Relaxed structures from a DFT study of Au on Si's site at the 90° Shockley partial in Si (Fd-3m)

They can include metastable forms and reference structures, such as a clean host or a free molecule. Learned potentials proposed many of the starting structures, and made any amorphous part.

The defect in the dipole's cell (AuSi575, charge -1), relaxed in r2SCAN:
576
Lattice="18.8602 -18.9094 0.0129 21.0645 18.9094 -0.0214 0 0 15.3992" pbc="T T T"
Si 19.638 -16.154 0.017
Si 21.819 -15.334 0.022
Si 15.066 -13.002 0.011
Si 21.712 -12.973 0.03
Si 17.286 -12.208 0.012
Si 23.9 -12.147 0.018
Si 10.55 -9.866 0.015
Si 23.878 -9.803 0.021
Si 8.267 -5.883 0.011
Si 15.105 -5.92 0.028
Si 21.753 -5.893 0.005
Si 28.344 -5.933 0.021
Si 28.388 -3.587 0.029
Si 15.184 -3.548 0.011
Si 21.858 -3.535 0.007
Si 3.683 -2.755 0.021
Si 17.454 -2.759 0.011
Si 24.092 -2.747 0
Si 17.743 -0.408 0.015
Si 1.082 0.394 0.028
Si 19.98 0.404 -0.005
Si 34.013 2.7 0.013
Si 7.331 2.797 0.005
Si 20.259 2.752 0.005
Si 13.742 2.891 0.019
Si 29.331 3.432 0.044
Si 22.509 3.548 0.005
Si 36.222 3.543 0.003
Si 15.951 3.603 0.009
Si 29.359 5.829 0.019
Si 16.011 5.939 0.011
Si 22.616 5.906 0.003
Si 31.605 6.641 -0.003
Si 18.222 6.71 0.004
Si 24.861 6.681 0.006
Si 24.894 9.047 0.003
Si 11.634 9.06 -0.003
Si 18.246 9.056 0.006
Si 13.842 9.822 0.028
Si 20.455 9.849 -0.001
Si 27.13 9.829 0.015
Si 20.424 12.204 -0.004
Si 27.109 12.206 0.001
Si 16.021 12.936 -0.012
Si 22.634 12.995 -0.005
Si 22.539 15.354 -0.007
Si 18.105 16.13 -0.012
Si 3.348 -0.395 0.083
Si 7.628 0.432 0.072
Si 13.826 12.155 0.059
Si 30.6 -2.858 0.156
Si 13.351 0.607 0.266
Si 31.137 -0.615 0.659
Si 11.135 0.616 1.256
Si 33.338 -0.619 1.657
Si 20.496 -9.762 1.836
Si 11.73 -3.43 1.807
Si 10.573 2.867 1.761
Si 16.317 -16.155 1.942
Si 18.52 -15.351 1.939
Si 18.407 -13 1.937
Si 25.001 -12.945 1.93
Si 13.889 -12.268 1.936
Si 20.584 -12.128 1.934
Si 13.909 -9.873 1.925
Si 27.163 -9.814 1.916
Si 29.388 -9.098 1.931
Si 9.437 -9.043 1.944
Si 22.731 -9.025 1.927
Si 29.398 -6.778 1.934
Si 22.843 -6.676 1.93
Si 9.446 -6.637 1.93
Si 25.057 -5.903 1.92
Si 11.703 -5.83 1.872
Si 18.535 -3.561 1.941
Si 4.837 -3.533 1.949
Si 25.148 -3.55 1.927
Si 33.749 -2.906 1.926
Si 14.071 -2.712 1.912
Si 20.78 -2.743 1.931
Si 21.05 -0.393 1.911
Si 27.617 -0.426 1.883
Si 23.323 0.397 1.863
Si 37.707 0.396 1.913
Si 23.622 2.745 1.917
Si 4.06 2.778 1.942
Si 16.966 2.752 1.939
Si 32.728 3.378 1.928
Si 19.192 3.547 1.934
Si 25.916 3.494 1.915
Si 6.215 3.62 1.908
Si 12.709 3.727 1.923
Si 32.716 5.795 1.916
Si 19.295 5.902 1.93
Si 25.989 5.87 1.92
Si 12.728 6.035 1.933
Si 14.944 6.737 1.936
Si 21.52 6.698 1.928
Si 8.324 6.773 1.865
Si 28.271 9.03 1.938
Si 14.95 9.065 1.947
Si 21.555 9.058 1.927
Si 17.15 9.846 1.93
Si 23.781 9.847 1.926
Si 17.118 12.189 1.928
Si 23.759 12.212 1.923
Si 19.31 12.987 1.922
Si 25.983 13.01 1.926
Si 19.213 15.337 1.914
Si 21.398 16.143 1.916
Si 21.081 18.501 1.926
Si 16.17 -9.115 1.965
Si 16.223 -6.728 1.961
Si 31.591 -6.016 2.021
Si 18.477 -5.935 1.967
Si 27.363 -2.784 1.955
Si 7.06 -2.701 1.957
Si 14.534 -0.381 2.011
Si 4.472 0.427 2.003
Si 16.751 0.397 1.964
Si 30.382 2.644 2.028
Si 28.251 6.63 1.959
Si 31.575 -3.692 2.09
Si 6.787 -0.333 2.107
Si 29.813 0.338 2.321
Si 11.235 -0.343 3.463
Si 34.239 0.313 3.677
Si 9.46 3.687 3.695
Si 26.04 -9.066 3.841
Si 12.796 -9.042 3.845
Si 12.817 -6.641 3.824
Si 10.667 -2.652 3.753
Si 24.115 -2.713 3.85
Si 24.319 -0.373 3.825
Si 36.561 -0.423 3.784
Si 1.102 0.408 3.846
Si 26.53 0.389 3.776
Si 33.963 2.67 3.828
Si 13.683 2.779 3.829
Si 22.524 3.542 3.845
Si 36.179 3.485 3.837
Si 22.628 5.906 3.847
Si 9.437 6.012 3.765
Si 24.876 6.684 3.843
Si 24.912 9.061 3.845
Si 20.415 12.194 3.848
Si 27.152 12.253 3.846
Si 22.623 12.985 3.846
Si 22.521 15.342 3.84
Si 18.108 16.142 3.838
Si 19.641 -16.142 3.87
Si 21.812 -15.299 3.872
Si 15.014 -13.077 3.858
Si 21.687 -12.935 3.866
Si 17.222 -12.318 3.861
Si 23.893 -12.171 3.859
Si 17.285 -10.011 3.851
Si 10.561 -9.871 3.862
Si 23.821 -9.827 3.858
Au 19.467 -9.046 3.867
Si 19.696 -6.67 3.853
Si 26.087 -6.738 3.851
Si 28.304 -6.042 3.855
Si 15.087 -5.893 3.863
Si 8.33 -5.803 3.863
Si 21.83 -5.805 3.858
Si 28.331 -3.733 3.864
Si 34.818 -3.615 3.88
Si 15.147 -3.511 3.87
Si 21.901 -3.477 3.853
Si 8.315 -3.387 3.854
Si 3.657 -2.763 3.864
Si 17.44 -2.758 3.867
Si 3.333 -0.403 3.871
Si 17.731 -0.404 3.922
Si 13.433 0.42 3.902
Si 20 0.397 3.872
Si 20.273 2.749 3.855
Si 26.995 2.711 3.876
Si 7.285 2.9 3.858
Si 15.9 3.552 3.858
Si 29.36 5.825 3.915
Si 15.989 5.904 3.86
Si 31.611 6.634 3.853
Si 18.205 6.688 3.853
Si 11.632 6.772 3.853
Si 18.236 9.038 3.851
Si 11.629 9.092 3.86
Si 13.849 9.814 3.879
Si 20.444 9.838 3.851
Si 27.153 9.86 3.854
Si 13.84 12.136 3.91
Si 16.019 12.952 3.862
Si 30.466 -2.874 4.025
Si 29.329 3.427 3.978
Si 7.7 0.61 4.122
Si 29.912 -0.622 4.529
Si 9.905 0.609 5.122
Si 27.699 -0.611 5.522
Si 10.44 2.853 5.627
Si 16.197 -9.099 5.748
Si 18.491 -5.937 5.749
Si 11.72 -3.44 5.737
Si 33.411 -0.443 5.718
Si 37.694 0.388 5.705
Si 8.339 6.753 5.714
Si 21.102 18.509 5.742
Si 16.293 -16.165 5.787
Si 18.503 -15.363 5.798
Si 18.399 -13.009 5.792
Si 25 -12.93 5.792
Si 13.935 -12.219 5.783
Si 20.581 -12.144 5.803
Si 13.938 -9.841 5.768
Si 27.171 -9.823 5.754
Si 29.383 -9.067 5.792
Si 9.436 -9.049 5.786
Si 22.727 -9.045 5.796
Si 16.238 -6.723 5.755
Si 22.825 -6.699 5.787
Si 29.394 -6.745 5.802
Si 9.445 -6.647 5.783
Si 31.599 -6.006 5.844
Si 25.034 -5.938 5.783
Si 11.697 -5.839 5.759
Si 4.821 -3.55 5.779
Si 18.551 -3.567 5.778
Si 25.096 -3.601 5.781
Si 27.305 -2.894 5.771
Si 33.704 -2.803 5.786
Si 7.029 -2.704 5.769
Si 14.032 -2.706 5.814
Si 20.793 -2.742 5.781
Si 21.068 -0.395 5.794
Si 4.313 0.421 5.819
Si 16.594 0.403 5.843
Si 23.308 0.41 5.773
Si 16.954 2.746 5.784
Si 4.064 2.79 5.778
Si 23.601 2.758 5.782
Si 19.188 3.54 5.776
Si 25.876 3.53 5.781
Si 32.853 3.5 5.787
Si 6.224 3.642 5.8
Si 12.654 3.582 5.754
Si 12.696 5.927 5.762
Si 19.293 5.899 5.777
Si 25.973 5.896 5.779
Si 32.78 5.875 5.777
Si 14.91 6.694 5.784
Si 21.521 6.689 5.773
Si 28.229 6.665 5.809
Si 14.933 9.033 5.799
Si 21.555 9.049 5.773
Si 28.262 9.051 5.785
Si 17.141 9.814 5.776
Si 23.781 9.835 5.771
Si 17.121 12.156 5.772
Si 23.754 12.2 5.767
Si 19.306 12.986 5.771
Si 25.976 12.994 5.769
Si 19.217 15.343 5.765
Si 21.405 16.146 5.766
Si 20.496 -9.781 5.892
Si 31.578 -3.684 5.898
Si 6.522 -0.368 5.881
Si 14.271 -0.342 5.946
Si 30.632 2.675 5.891
Si 31.229 0.366 6.177
Si 9.813 -0.373 7.307
Si 26.78 0.333 7.539
Si 10.415 -2.682 7.592
Si 24.457 -0.406 7.641
Si 34.517 0.366 7.601
Si 9.458 3.678 7.586
Si 9.43 6.001 7.639
Si 19.639 -16.154 7.72
Si 21.822 -15.337 7.721
Si 15.068 -13.002 7.715
Si 21.716 -12.978 7.705
Si 17.288 -12.207 7.72
Si 23.902 -12.148 7.711
Si 10.553 -9.866 7.714
Si 17.264 -9.842 7.721
Si 23.884 -9.804 7.702
Si 12.792 -9.061 7.689
Si 26.097 -9.036 7.689
Si 12.838 -6.675 7.666
Si 19.527 -6.687 7.724
Si 26.134 -6.696 7.704
Si 8.267 -5.883 7.706
Si 15.107 -5.921 7.679
Si 21.754 -5.893 7.714
Si 28.345 -5.932 7.725
Si 28.389 -3.586 7.732
Si 34.809 -3.639 7.686
Si 8.19 -3.509 7.696
Si 15.185 -3.548 7.696
Si 21.859 -3.535 7.712
Si 3.683 -2.755 7.718
Si 17.455 -2.76 7.698
Si 24.093 -2.747 7.703
Si 17.743 -0.408 7.711
Si 36.726 -0.416 7.664
Si 1.082 0.394 7.73
Si 19.98 0.404 7.696
Si 27.024 2.694 7.668
Si 34.014 2.701 7.714
Si 7.331 2.796 7.699
Si 20.259 2.753 7.707
Si 13.741 2.891 7.716
Si 29.331 3.431 7.747
Si 22.51 3.548 7.706
Si 36.222 3.544 7.705
Si 15.951 3.603 7.705
Si 29.36 5.829 7.722
Si 16.011 5.939 7.709
Si 22.616 5.906 7.704
Si 31.606 6.641 7.699
Si 11.637 6.738 7.682
Si 18.222 6.71 7.702
Si 24.861 6.68 7.706
Si 24.894 9.047 7.702
Si 11.634 9.061 7.687
Si 18.246 9.056 7.704
Si 13.842 9.822 7.723
Si 20.454 9.849 7.698
Si 27.13 9.829 7.712
Si 20.424 12.204 7.695
Si 27.109 12.206 7.699
Si 16.021 12.936 7.689
Si 22.634 12.995 7.694
Si 22.54 15.354 7.692
Si 18.105 16.13 7.689
Si 19.484 -9.045 7.812
Si 3.349 -0.395 7.778
Si 7.627 0.432 7.769
Si 13.826 12.155 7.757
Si 30.602 -2.857 7.859
Si 13.35 0.607 7.961
Si 31.137 -0.613 8.362
Si 11.135 0.615 8.953
Si 33.341 -0.609 9.362
Si 11.728 -3.428 9.501
Si 10.573 2.867 9.458
Si 16.323 -16.149 9.642
Si 18.524 -15.347 9.645
Si 18.419 -12.991 9.64
Si 25.01 -12.952 9.619
Si 13.893 -12.258 9.637
Si 20.626 -12.197 9.643
Si 13.888 -9.865 9.629
Si 27.185 -9.817 9.606
Si 16.127 -9.069 9.638
Si 29.403 -9.098 9.627
Si 9.432 -9.042 9.639
Si 22.806 -9.037 9.641
Si 29.404 -6.778 9.634
Si 16.175 -6.691 9.639
Si 22.838 -6.686 9.635
Si 9.446 -6.637 9.625
Si 18.419 -5.897 9.639
Si 25.054 -5.907 9.628
Si 11.703 -5.829 9.56
Si 25.144 -3.554 9.629
Si 4.838 -3.532 9.648
Si 18.52 -3.535 9.643
Si 33.751 -2.899 9.628
Si 14.069 -2.713 9.6
Si 20.773 -2.745 9.631
Si 21.048 -0.394 9.614
Si 27.614 -0.427 9.584
Si 23.32 0.394 9.564
Si 37.71 0.4 9.614
Si 23.62 2.743 9.619
Si 4.071 2.761 9.632
Si 16.965 2.756 9.635
Si 32.731 3.383 9.63
Si 19.191 3.549 9.633
Si 25.913 3.492 9.615
Si 6.22 3.614 9.605
Si 12.708 3.726 9.621
Si 32.718 5.799 9.62
Si 19.294 5.904 9.629
Si 25.987 5.869 9.621
Si 12.728 6.034 9.631
Si 14.943 6.736 9.634
Si 21.519 6.7 9.628
Si 8.332 6.769 9.562
Si 28.267 9.03 9.636
Si 14.949 9.063 9.644
Si 21.555 9.059 9.626
Si 17.149 9.845 9.628
Si 23.781 9.847 9.625
Si 17.118 12.187 9.627
Si 23.76 12.212 9.622
Si 19.31 12.986 9.622
Si 25.984 13.01 9.625
Si 19.213 15.336 9.614
Si 21.398 16.141 9.615
Si 21.082 18.499 9.626
Si 20.601 -9.842 9.682
Si 31.596 -6.014 9.722
Si 27.361 -2.785 9.658
Si 7.063 -2.705 9.655
Si 14.533 -0.381 9.706
Si 4.479 0.415 9.7
Si 16.749 0.401 9.658
Si 30.383 2.645 9.731
Si 28.248 6.63 9.659
Si 31.578 -3.69 9.791
Si 6.793 -0.338 9.805
Si 29.811 0.338 10.022
Si 11.235 -0.344 11.162
Si 34.253 0.334 11.377
Si 9.463 3.685 11.395
Si 26.092 -9.068 11.541
Si 12.771 -9.034 11.544
Si 12.799 -6.633 11.523
Si 24.078 -2.756 11.549
Si 10.668 -2.653 11.452
Si 24.296 -0.402 11.524
Si 36.566 -0.42 11.483
Si 1.103 0.402 11.545
Si 26.514 0.371 11.475
Si 33.985 2.7 11.527
Si 13.682 2.777 11.528
Si 22.522 3.544 11.544
Si 36.209 3.529 11.535
Si 22.627 5.907 11.547
Si 9.439 6.01 11.465
Si 24.874 6.685 11.543
Si 24.91 9.061 11.544
Si 20.415 12.194 11.547
Si 27.154 12.254 11.545
Si 22.623 12.985 11.545
Si 22.522 15.341 11.54
Si 18.11 16.143 11.537
Si 19.646 -16.149 11.569
Si 21.832 -15.345 11.571
Si 15.061 -13.014 11.557
Si 21.729 -12.997 11.564
Si 17.285 -12.217 11.56
Si 23.919 -12.19 11.559
Si 10.544 -9.871 11.561
Si 17.258 -9.851 11.557
Si 23.894 -9.845 11.558
Si 19.481 -9.055 11.56
Si 19.523 -6.694 11.556
Si 26.097 -6.74 11.551
Si 28.311 -6.041 11.554
Si 15.062 -5.875 11.562
Si 21.749 -5.9 11.556
Si 8.334 -5.804 11.562
Si 28.334 -3.733 11.563
Si 34.819 -3.614 11.579
Si 15.133 -3.497 11.569
Si 21.851 -3.544 11.552
Si 8.317 -3.389 11.553
Si 3.658 -2.766 11.564
Si 17.423 -2.735 11.566
Si 3.336 -0.405 11.571
Si 17.723 -0.387 11.621
Si 13.434 0.416 11.601
Si 19.996 0.402 11.572
Si 26.984 2.699 11.576
Si 20.271 2.752 11.555
Si 7.288 2.898 11.558
Si 15.899 3.552 11.557
Si 29.354 5.82 11.614
Si 15.987 5.904 11.559
Si 31.605 6.632 11.553
Si 18.203 6.688 11.552
Si 11.635 6.77 11.553
Si 18.234 9.038 11.55
Si 11.636 9.09 11.56
Si 13.854 9.812 11.579
Si 20.443 9.838 11.551
Si 27.151 9.861 11.553
Si 13.844 12.135 11.61
Si 16.021 12.953 11.562
Si 30.468 -2.872 11.725
Si 29.321 3.421 11.678
Si 7.701 0.607 11.822
Si 29.91 -0.62 12.229
Si 9.906 0.607 12.823
Si 27.696 -0.614 13.221
Si 10.44 2.852 13.329
Si 20.589 -9.853 13.442
Si 11.718 -3.438 13.441
Si 33.415 -0.434 13.412
Si 37.696 0.392 13.403
Si 8.345 6.75 13.417
Si 21.103 18.506 13.441
Si 16.298 -16.159 13.486
Si 18.506 -15.36 13.491
Si 18.408 -13.001 13.487
Si 25.008 -12.936 13.503
Si 13.936 -12.21 13.481
Si 20.616 -12.207 13.486
Si 13.908 -9.833 13.466
Si 27.19 -9.826 13.465
Si 16.142 -9.055 13.477
Si 22.793 -9.055 13.477
Si 29.397 -9.067 13.496
Si 9.429 -9.048 13.489
Si 16.188 -6.686 13.478
Si 22.819 -6.708 13.481
Si 29.401 -6.745 13.501
Si 9.444 -6.646 13.487
Si 31.605 -6.005 13.542
Si 18.429 -5.894 13.477
Si 25.031 -5.941 13.475
Si 11.696 -5.837 13.469
Si 25.092 -3.606 13.478
Si 4.823 -3.55 13.48
Si 18.534 -3.538 13.476
Si 27.302 -2.897 13.468
Si 33.706 -2.797 13.482
Si 7.033 -2.707 13.47
Si 14.029 -2.707 13.525
Si 20.785 -2.745 13.479
Si 21.065 -0.396 13.49
Si 4.318 0.411 13.523
Si 16.591 0.407 13.548
Si 23.304 0.407 13.472
Si 16.952 2.75 13.486
Si 4.074 2.776 13.488
Si 23.599 2.756 13.479
Si 19.187 3.542 13.476
Si 25.873 3.529 13.479
Si 32.856 3.504 13.485
Si 6.229 3.637 13.503
Si 12.655 3.58 13.455
Si 12.696 5.926 13.464
Si 19.292 5.9 13.477
Si 25.971 5.895 13.478
Si 32.781 5.878 13.472
Si 14.909 6.692 13.486
Si 21.521 6.691 13.473
Si 28.226 6.665 13.508
Si 14.932 9.032 13.502
Si 21.555 9.05 13.473
Si 28.258 9.051 13.485
Si 17.141 9.813 13.477
Si 23.781 9.835 13.472
Si 17.122 12.154 13.472
Si 23.755 12.2 13.467
Si 19.307 12.985 13.471
Si 25.977 12.995 13.469
Si 19.217 15.342 13.465
Si 21.405 16.144 13.466
Si 31.582 -3.682 13.596
Si 6.527 -0.372 13.583
Si 14.27 -0.342 13.649
Si 30.633 2.676 13.587
Si 31.231 0.368 13.874
Si 9.813 -0.373 15.01
Si 26.779 0.333 15.237
Si 19.477 -9.044 15.312
Si 10.415 -2.682 15.297
Si 24.457 -0.406 15.338
Si 34.517 0.366 15.301
Si 9.458 3.678 15.289
Si 9.43 6.001 15.346
Si 17.259 -9.843 15.398
Si 12.788 -9.061 15.399
Si 26.093 -9.035 15.387
Si 12.837 -6.674 15.381
Si 19.525 -6.685 15.397
Si 26.133 -6.696 15.398
Si 34.81 -3.64 15.382
Si 8.19 -3.508 15.399
Si 36.725 -0.416 15.361
Si 27.024 2.694 15.365
Si 11.637 6.738 15.385
